Relaxed surfaces of Mg3Nb6O11 (P-3m1)

Miller indices refer to the conventional cell with roughly a = 6.0 Å, c = 7.5 Å. A slab's termination, or an adsorbate's site, needn't be the most stable one. Unless it was free, the lattice is the bulk crystal's, which may come from another functional.

A (0001) slab (18 Mg, 36 Nb and 66 O atoms), relaxed in r2SCAN with the first 46 atoms held:
120
Lattice="6.049 0 0 0 10.4772 0 0 0 37.1797" pbc="T T F"
Mg 3.025 1.746 14.286
Mg 0 6.985 14.286
Mg 0 0 14.857
Mg 3.025 5.239 14.857
Mg 0 3.492 15.428
Mg 3.025 8.731 15.428
O 0 1.633 16.151
O 1.61 4.422 16.151
O 4.439 4.422 16.151
O 3.025 6.872 16.151
O 1.414 9.661 16.151
O 4.635 9.661 16.151
O 3.025 1.746 16.258
O 0 6.985 16.258
Nb 1.401 0.809 17.448
Nb 4.648 0.809 17.448
Nb 3.025 3.621 17.448
Nb 1.624 6.047 17.448
Nb 4.425 6.047 17.448
Nb 0 8.86 17.448
O 3.025 0 18.59
O 1.512 2.619 18.59
O 4.537 2.619 18.59
O 0 5.239 18.59
O 1.512 7.858 18.59
O 4.537 7.858 18.59
Nb 0 1.617 19.732
Nb 1.624 4.43 19.732
Nb 4.425 4.43 19.732
Nb 3.025 6.856 19.732
Nb 1.401 9.669 19.732
Nb 4.648 9.669 19.732
O 0 3.492 20.922
O 3.025 8.731 20.922
O 1.414 0.817 21.029
O 4.635 0.817 21.029
O 3.025 3.606 21.029
O 1.61 6.055 21.029
O 4.439 6.055 21.029
O 0 8.844 21.029
Mg 3.025 1.746 21.752
Mg 0 6.985 21.752
Mg 0 0 22.323
Mg 3.025 5.239 22.323
Mg 0 3.492 22.894
Mg 3.025 8.731 22.894
Mg 0 10.453 7.449
Mg 0 3.464 8.338
Mg 3.025 8.756 8.353
O 0 1.574 8.618
O 1.38 9.679 8.634
O 4.669 9.679 8.634
O 1.567 4.385 8.765
O 4.482 4.385 8.765
O 3.025 6.939 8.781
O 3.025 1.716 8.959
O 0 7.006 8.952
Nb 3.025 3.628 9.931
Nb 1.626 6.037 9.932
Nb 4.423 6.037 9.932
Nb 1.421 0.825 10.011
Nb 4.628 0.825 10.011
Nb 0 8.817 10.014
O 1.498 2.611 11.134
O 4.551 2.611 11.134
O 0 5.231 11.145
O 1.52 7.875 11.135
O 4.53 7.875 11.135
O 3.025 10.451 11.116
Nb 0 1.622 12.274
Nb 1.626 4.437 12.258
Nb 4.423 4.437 12.258
Nb 3.025 6.847 12.26
Nb 1.399 9.663 12.274
Nb 4.65 9.663 12.274
O 0 3.494 13.451
O 3.025 8.73 13.453
O 1.416 0.814 13.571
O 4.633 0.814 13.571
O 3.025 3.603 13.56
O 1.61 6.058 13.56
O 4.439 6.058 13.56
O 0 8.846 13.572
O 0 1.636 23.62
O 1.609 4.425 23.608
O 4.44 4.425 23.608
O 3.025 6.87 23.608
O 1.414 9.658 23.62
O 4.635 9.658 23.62
O 3.025 1.744 23.729
O 0 6.986 23.726
Nb 1.399 0.802 24.922
Nb 4.65 0.802 24.922
Nb 3.025 3.617 24.906
Nb 1.625 6.053 24.906
Nb 4.424 6.053 24.906
Nb 0 8.868 24.92
O 3.025 0.008 26.035
O 1.526 2.628 26.045
O 4.523 2.628 26.045
O 1.505 7.841 26.045
O 4.544 7.841 26.045
O 0 5.265 26.064
Nb 0 1.61 27.249
Nb 1.604 4.414 27.169
Nb 4.445 4.414 27.169
Nb 3.025 6.899 27.165
Nb 1.399 9.679 27.248
Nb 4.65 9.679 27.248
O 0 3.522 28.221
O 3.025 8.71 28.228
O 1.458 0.853 28.414
O 4.591 0.853 28.414
O 0 8.777 28.399
O 1.645 6.037 28.545
O 4.404 6.037 28.545
O 3.025 3.664 28.562
Mg 3.025 1.775 28.842
Mg 0 6.96 28.826
Mg 3.025 5.263 29.731
